Relaxed structures: Cmcm TiSi2(010) on Pnma ScAlO3(001)

6 cells of TiSi2(010) on 2 of ScAlO3(001), with [001] along [010]; the film is strained by +0.8% and −1.1% in the plane and +0.2% along its normal. The learned potential PET-MAD placed the film on the substrate, for up to three pairs of terminations. DFT then relaxed up to 6 Å on each side of the interface, with the rest of the substrate held and the rest of the film rigid, and the same atoms of each slab alone.

The interface (32 Al, 96 O, 32 Sc, 48 Si and 24 Ti atoms), relaxed in r2SCAN+rVV10:
232
Lattice="0 7.1831 0 -10.4471 0 0 0 0 46.08" pbc="T T F"
O -9.596 3.776 6.939
O -4.373 3.776 6.939
O -9.599 7 6.939
O -4.376 7 6.939
O -8.007 1.795 7.241
O -2.783 1.795 7.241
Sc -5.337 5.388 7.617
Sc -0.114 5.388 7.617
Sc -10.104 1.795 7.67
Sc -4.88 1.795 7.67
Al -7.958 0.04 7.791
Al -2.734 0.04 7.791
Al -7.958 3.551 7.791
Al -2.734 3.551 7.791
O -7.473 5.387 7.809
O -2.249 5.387 7.809
O -6.29 0.437 8.682
O -1.067 0.437 8.682
O -6.289 3.155 8.681
O -1.066 3.155 8.681
O -8.821 0.362 9.372
O -3.597 0.362 9.372
O -8.818 3.233 9.374
O -3.594 3.233 9.374
O -10.2 5.387 9.613
O -4.976 5.387 9.613
Sc -7.463 1.796 10.078
Sc -2.239 1.796 10.078
Al -5.241 0.008 10.201
Al -0.017 0.008 10.201
Al -5.241 3.584 10.201
Al -0.018 3.584 10.201
Sc -8.224 5.386 10.383
Sc -3.001 5.386 10.383
O -5.457 1.796 10.806
O -0.234 1.796 10.806
O -6.808 4.054 11.17
O -1.584 4.054 11.17
O -6.808 6.722 11.169
O -1.584 6.722 11.169
O -9.431 4.051 11.746
O -4.208 4.051 11.746
O -9.432 6.725 11.746
O -4.208 6.725 11.746
O -8.06 1.796 12.096
O -2.837 1.796 12.096
Sc -5.588 5.387 12.578
Sc -0.365 5.387 12.578
Al -7.835 0 12.681
Al -2.612 0 12.681
Al -7.835 3.592 12.681
Al -2.612 3.592 12.681
Sc -10.082 1.796 12.785
Sc -4.859 1.796 12.785
O -7.61 5.387 13.267
O -2.387 5.387 13.267
O -6.241 0.435 13.623
O -1.018 0.435 13.623
O -6.241 3.157 13.623
O -1.018 3.157 13.623
O -8.853 0.435 14.203
O -3.63 0.435 14.203
O -8.853 3.157 14.203
O -3.63 3.157 14.203
O -10.222 5.387 14.559
O -4.999 5.387 14.559
Sc -7.47 1.796 15.04
Sc -2.247 1.796 15.04
Al -5.223 0 15.144
Al 0 0 15.144
Al -5.223 3.592 15.144
Al 0 3.592 15.144
Sc -8.2 5.387 15.248
Sc -2.977 5.387 15.248
O -5.449 1.796 15.729
O -0.225 1.796 15.729
O -6.817 4.026 16.085
O -1.594 4.026 16.085
O -6.817 6.748 16.085
O -1.594 6.748 16.085
O -9.429 4.026 16.666
O -4.206 4.026 16.666
O -9.429 6.748 16.666
O -4.206 6.748 16.666
O -8.06 1.796 17.022
O -2.837 1.796 17.022
Sc -5.588 5.387 17.503
Sc -0.365 5.387 17.503
Al -7.835 0 17.607
Al -2.612 0 17.607
Al -7.835 3.592 17.607
Al -2.612 3.592 17.607
Sc -10.082 1.796 17.711
Sc -4.859 1.796 17.711
O -7.61 5.387 18.192
O -2.387 5.387 18.192
O -6.241 0.435 18.548
O -1.018 0.435 18.548
O -6.241 3.157 18.548
O -1.018 3.157 18.548
O -8.853 0.435 19.129
O -3.63 0.435 19.129
O -8.853 3.157 19.129
O -3.63 3.157 19.129
O -10.222 5.387 19.485
O -4.999 5.387 19.485
Sc -7.47 1.796 19.966
Sc -2.247 1.796 19.966
Al -5.223 0 20.07
Al 0 0 20.07
Al -5.223 3.592 20.07
Al 0 3.592 20.07
Sc -8.2 5.387 20.174
Sc -2.977 5.387 20.174
O -5.449 1.796 20.655
O -0.225 1.796 20.655
O -6.803 4.029 21.027
O -1.625 4.04 20.959
O -6.803 6.746 21.027
O -1.625 6.735 20.959
O -4.217 4.013 21.613
O -9.393 4.051 21.576
O -9.392 6.723 21.576
O -4.217 6.762 21.613
O -8.083 1.796 21.962
O -2.827 1.796 21.966
Sc -5.58 5.387 22.402
Sc -0.392 5.387 22.413
Al -7.834 0.011 22.546
Al -7.834 3.581 22.545
Al -2.6 3.599 22.54
Al -2.6 7.176 22.539
Sc -10.102 1.796 22.646
Sc -4.834 1.796 22.611
O -7.564 5.387 23.127
O -2.421 5.388 23.143
O -0.909 0.249 23.248
O -0.909 3.343 23.247
O -6.236 0.464 23.488
O -6.236 3.127 23.487
O -8.803 0.399 24.133
O -3.627 0.433 24.094
O -8.803 3.192 24.132
O -3.627 3.159 24.095
O -5.038 5.387 24.491
O -10.123 5.387 24.555
Al -0.054 0.019 24.833
Al -0.054 3.572 24.833
Al -5.254 0.007 24.935
Al -5.255 3.585 24.935
Sc -7.452 1.796 25.064
O -0.327 1.795 25.141
Sc -8.07 5.387 25.093
Sc -2.405 1.795 25.222
Sc -2.942 5.387 25.179
O -5.319 1.796 25.712
O -1.626 6.926 25.75
O -1.626 3.848 25.75
O -6.907 3.797 26.009
O -6.906 6.977 26.009
Ti -5.091 0.127 27.67
Ti -5.092 3.462 27.668
Ti -8.172 3.6 27.727
Ti -1.416 3.653 27.66
Ti -1.416 7.12 27.661
Ti -8.172 7.173 27.727
Si -9.968 5.387 27.838
Si -10.026 1.795 27.93
Si -3.12 1.795 28.148
Si -3.33 5.386 28.057
Si -6.711 1.795 28.501
Si -6.573 5.386 28.491
Si -10.107 3.607 29.644
Si -10.107 7.166 29.644
Si -3.163 3.614 29.725
Si -3.163 7.159 29.725
Si -6.631 3.594 29.982
Si -6.631 7.179 29.982
Ti -1.43 1.795 30.413
Ti -8.421 5.386 30.44
Ti -1.418 5.386 30.444
Ti -8.422 1.795 30.458
Ti -4.867 1.795 30.462
Ti -4.857 5.386 30.476
Si -4.886 0 32.439
Si -1.413 0 32.402
Si -10.133 1.795 32.445
Si -3.142 1.795 32.449
Si -8.391 3.592 32.425
Si -4.886 3.59 32.439
Si -1.413 3.59 32.402
Si -8.391 7.181 32.425
Si -6.635 1.795 32.475
Si -10.135 5.386 32.453
Si -6.64 5.386 32.476
Si -3.139 5.386 32.461
Ti -10.12 3.591 34.424
Ti -6.638 3.591 34.424
Ti -3.155 3.591 34.424
Ti -10.12 7.182 34.424
Ti -6.638 7.182 34.424
Ti -3.155 7.182 34.424
Si -8.379 1.794 35.052
Si -4.897 1.794 35.052
Si -1.415 1.794 35.052
Si -8.379 5.386 35.052
Si -4.897 5.386 35.052
Si -1.415 5.386 35.052
Si -8.381 0.001 36.655
Si -4.899 0.001 36.655
Si -1.417 0.001 36.655
Si -8.381 3.592 36.655
Si -4.899 3.592 36.655
Si -1.417 3.592 36.655
Ti -10.122 1.796 37.16
Ti -6.64 1.796 37.16
Ti -3.157 1.796 37.16
Ti -10.122 5.388 37.16
Ti -6.64 5.388 37.16
Ti -3.157 5.388 37.16
Si -10.121 0.006 39.172
Si -6.639 0.006 39.172
Si -3.157 0.006 39.172
Si -8.383 1.797 39.194
Si -4.901 1.797 39.194
Si -1.418 1.797 39.194
Si -10.121 3.598 39.172
Si -6.639 3.598 39.172
Si -3.157 3.598 39.172
Si -8.383 5.389 39.194
Si -4.901 5.389 39.194
Si -1.418 5.389 39.194

The strained slab of Cmcm TiSi2(010) alone (48 Si and 24 Ti atoms), relaxed in r2SCAN+rVV10:
72
Lattice="0 7.1831 0 -10.4471 0 0 0 0 25.6" pbc="T T F"
Ti -4.886 0.004 7.104
Si -3.145 1.794 7.121
Ti -8.369 3.596 7.105
Ti -4.886 3.584 7.104
Ti -1.404 3.589 7.089
Si -10.11 5.386 7.134
Ti -8.369 7.175 7.105
Ti -1.404 7.182 7.089
Si -6.625 1.794 7.315
Si -6.629 5.386 7.3
Si -10.113 1.794 7.373
Si -3.142 5.386 7.376
Si -3.142 0.04 9.01
Si -3.142 3.548 9.01
Si -10.112 3.629 9.011
Si -6.627 3.592 9.037
Si -10.112 7.142 9.011
Si -6.627 7.179 9.037
Ti -8.378 1.794 9.703
Ti -4.897 1.794 9.715
Ti -1.382 1.794 9.713
Ti -8.359 5.386 9.715
Ti -4.874 5.386 9.704
Ti -1.425 5.386 9.712
Si -10.111 1.794 11.731
Si -6.626 1.794 11.73
Si -3.143 1.794 11.728
Si -8.369 3.589 11.681
Si -4.884 3.59 11.681
Si -1.403 3.59 11.682
Si -10.111 5.386 11.729
Si -6.627 5.386 11.73
Si -3.142 5.386 11.731
Si -8.369 7.182 11.681
Si -4.884 7.181 11.681
Si -1.403 7.181 11.682
Ti -10.109 3.59 13.691
Ti -6.626 3.59 13.691
Ti -3.144 3.59 13.691
Ti -10.109 7.181 13.691
Ti -6.626 7.181 13.691
Ti -3.144 7.181 13.691
Si -8.368 1.794 14.319
Si -4.886 1.794 14.319
Si -1.403 1.794 14.319
Si -8.368 5.385 14.319
Si -4.886 5.385 14.319
Si -1.403 5.385 14.319
Si -8.37 0 15.921
Si -4.888 0 15.921
Si -1.405 0 15.921
Si -8.37 3.592 15.921
Si -4.888 3.592 15.921
Si -1.405 3.592 15.921
Ti -10.111 1.795 16.427
Ti -6.628 1.795 16.427
Ti -3.146 1.795 16.427
Ti -10.111 5.387 16.427
Ti -6.628 5.387 16.427
Ti -3.146 5.387 16.427
Si -10.11 0.005 18.439
Si -6.628 0.005 18.439
Si -3.146 0.005 18.439
Si -10.11 3.597 18.439
Si -6.628 3.597 18.439
Si -3.146 3.597 18.439
Si -8.372 1.796 18.46
Si -4.889 1.796 18.46
Si -1.407 1.796 18.46
Si -8.372 5.388 18.46
Si -4.889 5.388 18.46
Si -1.407 5.388 18.46

The interface (32 Al, 96 O, 32 Sc, 48 Si and 24 Ti atoms), relaxed in r2SCAN+rVV10:
232
Lattice="0 7.1831 0 -10.4471 0 0 0 0 46.08" pbc="T T F"
O -9.596 3.776 6.721
O -4.373 3.776 6.721
O -9.599 7 6.72
O -4.376 7 6.72
O -8.007 1.795 7.023
O -2.783 1.795 7.023
Sc -5.337 5.388 7.398
Sc -0.114 5.388 7.398
Sc -10.104 1.795 7.452
Sc -4.88 1.795 7.452
Al -7.958 0.04 7.573
Al -2.734 0.04 7.573
Al -7.958 3.551 7.572
Al -2.734 3.551 7.572
O -7.473 5.387 7.59
O -2.249 5.387 7.59
O -6.29 0.437 8.464
O -1.067 0.437 8.464
O -6.289 3.155 8.463
O -1.066 3.155 8.463
O -8.821 0.362 9.153
O -3.597 0.362 9.153
O -8.818 3.233 9.156
O -3.594 3.233 9.156
O -10.2 5.387 9.395
O -4.976 5.387 9.395
Sc -7.463 1.796 9.859
Sc -2.239 1.796 9.859
Al -5.241 0.008 9.982
Al -0.017 0.008 9.982
Al -5.241 3.584 9.982
Al -0.018 3.584 9.982
Sc -8.224 5.386 10.164
Sc -3.001 5.386 10.164
O -5.457 1.796 10.588
O -0.234 1.796 10.588
O -6.808 4.054 10.951
O -1.584 4.054 10.951
O -6.808 6.722 10.95
O -1.584 6.722 10.95
O -9.431 4.051 11.527
O -4.208 4.051 11.527
O -9.432 6.725 11.527
O -4.208 6.725 11.527
O -8.06 1.796 11.878
O -2.837 1.796 11.878
Sc -5.588 5.387 12.359
Sc -0.365 5.387 12.359
Al -7.835 0 12.463
Al -2.612 0 12.463
Al -7.835 3.592 12.463
Al -2.612 3.592 12.463
Sc -10.082 1.796 12.567
Sc -4.859 1.796 12.567
O -7.61 5.387 13.048
O -2.387 5.387 13.048
O -6.241 0.435 13.404
O -1.018 0.435 13.404
O -6.241 3.157 13.404
O -1.018 3.157 13.404
O -8.853 0.435 13.984
O -3.63 0.435 13.984
O -8.853 3.157 13.984
O -3.63 3.157 13.984
O -10.222 5.387 14.34
O -4.999 5.387 14.34
Sc -7.47 1.796 14.822
Sc -2.247 1.796 14.822
Al -5.223 0 14.925
Al 0 0 14.925
Al -5.223 3.592 14.925
Al 0 3.592 14.925
Sc -8.2 5.387 15.029
Sc -2.977 5.387 15.029
O -5.449 1.796 15.511
O -0.225 1.796 15.511
O -6.817 4.026 15.867
O -1.594 4.026 15.867
O -6.817 6.748 15.867
O -1.594 6.748 15.867
O -9.429 4.026 16.447
O -4.206 4.026 16.447
O -9.429 6.748 16.447
O -4.206 6.748 16.447
O -8.06 1.796 16.803
O -2.837 1.796 16.803
Sc -5.588 5.387 17.285
Sc -0.365 5.387 17.285
Al -7.835 0 17.388
Al -2.612 0 17.388
Al -7.835 3.592 17.388
Al -2.612 3.592 17.388
Sc -10.082 1.796 17.492
Sc -4.859 1.796 17.492
O -7.61 5.387 17.973
O -2.387 5.387 17.973
O -6.241 0.435 18.329
O -1.018 0.435 18.329
O -6.241 3.157 18.329
O -1.018 3.157 18.329
O -8.853 0.435 18.91
O -3.63 0.435 18.91
O -8.853 3.157 18.91
O -3.63 3.157 18.91
O -10.222 5.387 19.266
O -4.999 5.387 19.266
Sc -7.47 1.796 19.747
Sc -2.247 1.796 19.747
Al -5.223 0 19.851
Al 0 0 19.851
Al -5.223 3.592 19.851
Al 0 3.592 19.851
Sc -8.2 5.387 19.955
Sc -2.977 5.387 19.955
O -5.449 1.796 20.436
O -0.225 1.796 20.436
O -6.814 4.022 20.78
O -1.618 4.042 20.77
O -1.618 6.733 20.77
O -6.814 6.753 20.78
O -9.415 4.041 21.355
O -4.214 4.024 21.407
O -9.415 6.733 21.355
O -4.214 6.751 21.407
O -8.065 1.796 21.732
O -2.861 1.796 21.737
Sc -0.414 5.388 22.177
Al -7.822 0.007 22.285
Al -7.822 3.585 22.285
Sc -5.554 5.387 22.254
Al -2.621 0.021 22.354
Sc -10.088 1.796 22.373
Sc -4.862 1.796 22.432
Al -2.621 3.571 22.354
O -7.583 5.388 22.843
O -2.411 5.388 22.957
O -0.951 0.337 23.08
O -0.951 3.256 23.08
O -6.234 0.421 23.253
O -6.234 3.172 23.253
O -8.856 0.403 23.831
O -8.856 3.189 23.832
O -3.626 0.445 23.933
O -3.626 3.148 23.935
O -10.163 5.387 24.308
O -5.038 5.388 24.335
Al -0.057 0.056 24.596
Al -0.057 3.536 24.596
Sc -7.508 1.796 24.717
Al -5.279 0.033 24.845
Al -5.279 3.56 24.846
Sc -8.159 5.388 24.754
Sc -2.986 5.387 24.952
Sc -2.421 1.796 25.169
O -0.191 1.796 25.201
O -5.597 1.796 25.408
O -7.055 3.884 25.611
O -1.532 3.884 25.612
O -7.055 6.891 25.61
O -1.533 6.891 25.61
Si -7.755 3.663 27.216
Si -7.756 7.112 27.214
Si -4.164 3.625 27.273
Si -1.146 3.675 27.312
Si -1.151 7.101 27.309
Si -4.159 7.152 27.27
Ti -9.704 1.797 27.905
Ti -5.991 1.797 28.069
Ti -9.594 5.388 28.08
Ti -5.954 5.388 28.186
Ti -2.67 1.798 28.302
Ti -2.658 5.386 28.39
Si -9.575 0.008 30.039
Si -7.837 1.797 30.019
Si -9.575 3.586 30.039
Si -6.085 0.006 30.088
Si -0.854 1.797 30.129
Si -6.085 3.588 30.088
Si -7.825 5.388 30.079
Si -2.617 0.008 30.205
Si -4.373 1.797 30.181
Si -2.617 3.586 30.206
Si -4.364 5.388 30.234
Si -0.842 5.388 30.177
Ti -7.84 0.011 32.109
Ti -7.84 3.582 32.109
Ti -4.369 0.01 32.204
Ti -0.845 0.011 32.169
Ti -4.369 3.583 32.204
Ti -0.845 3.582 32.169
Si -9.576 1.797 32.76
Si -6.093 1.797 32.76
Si -2.611 1.797 32.76
Si -9.576 5.388 32.76
Si -6.093 5.388 32.76
Si -2.611 5.388 32.76
Si -9.575 0.001 34.325
Si -6.093 0.001 34.325
Si -2.611 0.001 34.325
Si -9.575 3.592 34.325
Si -6.093 3.592 34.325
Si -2.611 3.592 34.325
Ti -7.834 1.797 34.907
Ti -4.352 1.797 34.907
Ti -0.87 1.797 34.907
Ti -7.834 5.389 34.907
Ti -4.352 5.389 34.907
Ti -0.87 5.389 34.907
Si -7.833 0.004 36.897
Si -4.351 0.004 36.897
Si -0.868 0.004 36.897
Si -9.574 1.8 36.933
Si -6.091 1.8 36.933
Si -2.609 1.8 36.933
Si -7.833 3.595 36.897
Si -4.351 3.595 36.897
Si -0.868 3.595 36.897
Si -9.574 5.392 36.933
Si -6.091 5.392 36.933
Si -2.609 5.392 36.933
Ti -9.575 0 38.879
Ti -6.093 0 38.879
Ti -2.61 0 38.879
Ti -9.575 3.592 38.879
Ti -6.093 3.592 38.879
Ti -2.61 3.592 38.879
Si -7.833 1.795 39.476
Si -4.351 1.795 39.476
Si -0.869 1.795 39.476
Si -7.833 5.387 39.476
Si -4.351 5.387 39.476
Si -0.869 5.387 39.476

The strained slab of Cmcm TiSi2(010) alone (48 Si and 24 Ti atoms), relaxed in r2SCAN+rVV10:
72
Lattice="0 7.1831 0 -10.4471 0 0 0 0 25.6" pbc="T T F"
Si -7.864 0.003 6.979
Si -4.381 0.003 6.979
Si -0.899 0.003 6.979
Si -7.864 3.594 6.979
Si -4.381 3.594 6.98
Si -0.899 3.594 6.98
Ti -9.605 1.798 7.431
Ti -6.123 1.798 7.431
Ti -2.64 1.798 7.431
Ti -9.605 5.39 7.431
Ti -6.123 5.39 7.431
Ti -2.64 5.39 7.431
Si -9.605 0.003 9.405
Si -6.122 0.002 9.405
Si -2.64 0.002 9.405
Si -7.864 1.798 9.412
Si -4.381 1.798 9.412
Si -0.899 1.798 9.412
Si -9.605 3.594 9.405
Si -6.122 3.594 9.405
Si -2.64 3.594 9.405
Si -7.864 5.39 9.412
Si -4.381 5.39 9.412
Si -0.899 5.39 9.412
Ti -7.864 0.002 11.401
Ti -4.382 0.002 11.401
Ti -0.899 0.002 11.401
Ti -7.864 3.594 11.401
Ti -4.382 3.594 11.401
Ti -0.899 3.594 11.401
Si -9.605 1.798 12.022
Si -6.123 1.798 12.022
Si -2.64 1.798 12.022
Si -9.605 5.39 12.022
Si -6.123 5.39 12.022
Si -2.64 5.39 12.022
Si -9.605 0.002 13.587
Si -6.123 0.002 13.587
Si -2.64 0.002 13.587
Si -9.605 3.594 13.587
Si -6.123 3.594 13.587
Si -2.64 3.594 13.587
Ti -7.864 1.798 14.17
Ti -4.381 1.798 14.17
Ti -0.899 1.798 14.17
Ti -7.864 5.39 14.17
Ti -4.381 5.39 14.17
Ti -0.899 5.39 14.17
Si -7.862 0.005 16.16
Si -4.38 0.005 16.16
Si -0.898 0.005 16.16
Si -9.603 1.801 16.195
Si -6.121 1.801 16.195
Si -2.639 1.801 16.195
Si -7.862 3.597 16.16
Si -4.38 3.597 16.16
Si -0.898 3.597 16.16
Si -9.603 5.393 16.195
Si -6.121 5.393 16.195
Si -2.639 5.393 16.195
Ti -9.605 0.002 18.141
Ti -6.122 0.002 18.141
Ti -2.64 0.002 18.141
Ti -9.605 3.593 18.141
Ti -6.122 3.593 18.141
Ti -2.64 3.593 18.141
Si -7.863 1.797 18.738
Si -4.38 1.797 18.738
Si -0.898 1.797 18.738
Si -7.863 5.388 18.738
Si -4.38 5.388 18.738
Si -0.898 5.388 18.738

The interface (32 Al, 96 O, 32 Sc, 48 Si and 24 Ti atoms), relaxed in r2SCAN+rVV10:
232
Lattice="0 7.1831 0 -10.4471 0 0 0 0 46.08" pbc="T T F"
O -9.596 3.776 7.002
O -4.373 3.776 7.002
O -9.599 7 7.001
O -4.376 7 7.001
O -8.007 1.795 7.304
O -2.783 1.795 7.304
Sc -10.104 1.795 7.733
Sc -4.88 1.795 7.733
Sc -5.337 5.388 7.679
Sc -0.114 5.388 7.679
Al -7.958 0.04 7.854
Al -2.734 0.04 7.854
Al -7.958 3.551 7.853
Al -2.734 3.551 7.853
O -7.473 5.387 7.872
O -2.249 5.387 7.872
O -6.29 0.437 8.745
O -1.067 0.437 8.745
O -6.289 3.155 8.744
O -1.066 3.155 8.744
O -8.821 0.362 9.434
O -3.597 0.362 9.434
O -8.818 3.233 9.437
O -3.594 3.233 9.437
O -10.2 5.387 9.676
O -4.976 5.387 9.676
Sc -7.463 1.796 10.14
Sc -2.239 1.796 10.14
Al -5.241 0.008 10.264
Al -0.017 0.008 10.264
Al -5.241 3.584 10.263
Al -0.018 3.584 10.263
Sc -8.224 5.386 10.446
Sc -3.001 5.386 10.446
O -5.457 1.796 10.869
O -0.234 1.796 10.869
O -6.808 4.054 11.232
O -1.584 4.054 11.232
O -6.808 6.722 11.231
O -1.584 6.722 11.231
O -9.431 4.051 11.808
O -4.208 4.051 11.808
O -9.432 6.725 11.808
O -4.208 6.725 11.808
O -8.06 1.796 12.159
O -2.837 1.796 12.159
Sc -5.588 5.387 12.64
Sc -0.365 5.387 12.64
Al -7.835 0 12.744
Al -2.612 0 12.744
Al -7.835 3.592 12.744
Al -2.612 3.592 12.744
Sc -10.082 1.796 12.848
Sc -4.859 1.796 12.848
O -7.61 5.387 13.329
O -2.387 5.387 13.329
O -6.241 0.435 13.685
O -1.018 0.435 13.685
O -6.241 3.157 13.685
O -1.018 3.157 13.685
O -8.853 0.435 14.266
O -3.63 0.435 14.266
O -8.853 3.157 14.266
O -3.63 3.157 14.266
O -10.222 5.387 14.621
O -4.999 5.387 14.621
Sc -7.47 1.796 15.103
Sc -2.247 1.796 15.103
Al -5.223 0 15.207
Al 0 0 15.207
Al -5.223 3.592 15.207
Al 0 3.592 15.207
Sc -8.2 5.387 15.31
Sc -2.977 5.387 15.31
O -5.449 1.796 15.792
O -0.225 1.796 15.792
O -6.817 4.026 16.148
O -1.594 4.026 16.148
O -6.817 6.748 16.148
O -1.594 6.748 16.148
O -9.429 4.026 16.728
O -4.206 4.026 16.728
O -9.429 6.748 16.728
O -4.206 6.748 16.728
O -8.06 1.796 17.084
O -2.837 1.796 17.084
Sc -5.588 5.387 17.566
Sc -0.365 5.387 17.566
Al -7.835 0 17.669
Al -2.612 0 17.669
Al -7.835 3.592 17.669
Al -2.612 3.592 17.669
Sc -10.082 1.796 17.773
Sc -4.859 1.796 17.773
O -7.61 5.387 18.255
O -2.387 5.387 18.255
O -6.241 0.435 18.61
O -1.018 0.435 18.61
O -6.241 3.157 18.61
O -1.018 3.157 18.61
O -8.853 0.435 19.191
O -3.63 0.435 19.191
O -8.853 3.157 19.191
O -3.63 3.157 19.191
O -10.222 5.387 19.547
O -4.999 5.387 19.547
Sc -7.47 1.796 20.028
Sc -2.247 1.796 20.028
Al -5.223 0 20.132
Al 0 0 20.132
Al -5.223 3.592 20.132
Al 0 3.592 20.132
Sc -8.2 5.387 20.236
Sc -2.977 5.387 20.236
O -5.449 1.796 20.717
O -0.225 1.796 20.717
O -1.64 4.038 21.012
O -1.64 6.737 21.011
O -6.796 4.021 21.08
O -6.795 6.753 21.08
O -9.388 4.045 21.626
O -9.387 6.729 21.625
O -4.22 4.013 21.697
O -4.22 6.761 21.697
O -8.056 1.796 22.032
O -2.854 1.796 22.055
Sc -0.425 5.387 22.411
Al -7.801 0.009 22.582
Al -7.801 3.583 22.583
Al -2.629 3.602 22.629
Sc -5.536 5.388 22.553
Al -2.629 7.173 22.629
Sc -10.103 1.797 22.688
Sc -4.863 1.796 22.694
O -7.538 5.388 23.15
O -2.438 5.388 23.247
O -0.932 0.224 23.264
O -0.932 3.369 23.266
O -6.191 0.428 23.589
O -6.191 3.164 23.589
O -8.8 0.378 24.136
O -8.8 3.215 24.137
O -3.59 0.424 24.262
O -3.59 3.17 24.262
O -10.124 5.388 24.474
O -5.007 5.388 24.682
Al -0.028 0.013 24.777
Al -0.028 3.58 24.779
O -0.284 1.796 25.025
Al -5.235 0.004 25.131
Sc -7.578 1.796 25.125
Al -5.236 3.587 25.132
Sc -8.121 5.386 25.08
Sc -2.324 1.796 25.332
Sc -2.883 5.387 25.35
O -5.527 1.795 25.827
O -7.02 3.822 25.983
O -1.34 3.843 25.987
O -1.342 6.932 25.982
O -7.022 6.955 25.981
Si -9.287 1.801 27.608
Si -0.719 3.628 27.637
Si -4.047 3.689 27.632
Si -4.049 7.078 27.632
Si -0.723 7.117 27.636
Si -5.672 1.794 27.723
Si -7.444 3.671 27.68
Si -9.361 5.384 27.682
Si -7.444 7.08 27.68
Si -2.418 1.794 27.994
Si -2.401 5.384 28.123
Si -5.73 5.385 28.152
Ti -9.262 0.006 29.674
Ti -9.261 3.59 29.68
Ti -5.786 0.079 29.798
Ti -5.786 3.513 29.799
Ti -2.311 0.011 29.851
Ti -2.31 3.58 29.851
Si -7.548 1.797 30.377
Si -4.05 1.796 30.424
Si -0.529 1.797 30.38
Si -7.505 5.389 30.373
Si -4.094 5.388 30.406
Si -0.542 5.389 30.4
Si -7.536 0.002 31.96
Si -0.546 0.006 31.975
Si -7.535 3.592 31.96
Si -4.058 3.595 32
Si -0.546 3.587 31.975
Si -4.059 7.181 31.999
Ti -9.271 1.796 32.547
Ti -5.788 1.796 32.547
Ti -2.306 1.796 32.547
Ti -9.271 5.388 32.547
Ti -5.788 5.388 32.547
Ti -2.306 5.388 32.547
Si -9.271 0.001 34.526
Si -5.788 0.001 34.526
Si -2.306 0.001 34.526
Si -7.529 1.796 34.541
Si -4.047 1.796 34.541
Si -0.565 1.796 34.541
Si -9.271 3.592 34.526
Si -5.788 3.592 34.526
Si -2.306 3.592 34.526
Si -7.529 5.388 34.541
Si -4.047 5.388 34.541
Si -0.565 5.388 34.541
Ti -7.529 3.59 36.491
Ti -4.047 3.59 36.491
Ti -0.564 3.59 36.491
Ti -7.529 7.181 36.491
Ti -4.047 7.181 36.491
Ti -0.564 7.181 36.491
Si -9.271 1.795 37.167
Si -5.789 1.795 37.167
Si -2.307 1.795 37.167
Si -9.271 5.386 37.167
Si -5.789 5.386 37.167
Si -2.307 5.386 37.167
Si -9.274 0.001 38.885
Si -5.791 0.001 38.885
Si -2.309 0.001 38.885
Si -9.274 3.592 38.885
Si -5.791 3.592 38.885
Si -2.309 3.592 38.885
Ti -7.532 1.796 39.089
Ti -4.05 1.796 39.089
Ti -0.568 1.796 39.089
Ti -7.532 5.387 39.089
Ti -4.05 5.387 39.089
Ti -0.568 5.387 39.089

The strained slab of Cmcm TiSi2(010) alone (48 Si and 24 Ti atoms), relaxed in r2SCAN+rVV10:
72
Lattice="0 7.1831 0 -10.4471 0 0 0 0 25.6" pbc="T T F"
Si -7.559 0 7.048
Si -4.075 0 7.048
Si -0.593 0.001 7.047
Si -7.559 3.592 7.048
Si -4.075 3.592 7.048
Si -0.593 3.591 7.047
Si -9.301 1.796 7.069
Si -5.817 1.796 7.069
Si -2.333 1.796 7.069
Si -9.3 5.388 7.069
Si -5.818 5.388 7.068
Si -2.332 5.388 7.07
Ti -9.299 0 9.169
Ti -5.816 0 9.169
Ti -2.334 0 9.169
Ti -9.299 3.591 9.169
Ti -5.816 3.591 9.169
Ti -2.334 3.591 9.169
Si -7.558 1.795 9.631
Si -4.075 1.795 9.632
Si -0.593 1.795 9.631
Si -7.558 5.387 9.631
Si -4.075 5.387 9.631
Si -0.593 5.387 9.632
Si -7.557 -0.001 11.267
Si -4.075 -0.001 11.267
Si -0.593 0 11.267
Si -7.557 3.591 11.267
Si -4.075 3.591 11.267
Si -0.593 3.591 11.267
Ti -9.299 1.795 11.912
Ti -5.816 1.795 11.912
Ti -2.334 1.795 11.912
Ti -9.299 5.387 11.912
Ti -5.816 5.387 11.912
Ti -2.334 5.387 11.912
Si -9.299 0 13.891
Si -5.816 0 13.891
Si -2.334 0 13.891
Si -7.557 1.795 13.905
Si -4.075 1.795 13.905
Si -0.593 1.795 13.905
Si -9.299 3.591 13.891
Si -5.816 3.591 13.891
Si -2.334 3.591 13.891
Si -7.557 5.387 13.905
Si -4.075 5.387 13.905
Si -0.593 5.387 13.905
Ti -7.557 3.589 15.856
Ti -4.075 3.589 15.856
Ti -0.592 3.589 15.856
Ti -7.557 7.18 15.856
Ti -4.075 7.18 15.856
Ti -0.592 7.18 15.856
Si -9.299 1.794 16.531
Si -5.817 1.794 16.531
Si -2.335 1.794 16.531
Si -9.299 5.385 16.531
Si -5.817 5.385 16.531
Si -2.335 5.385 16.531
Si -9.302 -0.001 18.25
Si -5.819 -0.001 18.25
Si -2.337 -0.001 18.25
Si -9.302 3.591 18.25
Si -5.819 3.591 18.25
Si -2.337 3.591 18.25
Ti -7.56 1.795 18.454
Ti -4.078 1.795 18.454
Ti -0.595 1.795 18.454
Ti -7.56 5.386 18.454
Ti -4.078 5.386 18.454
Ti -0.595 5.386 18.454
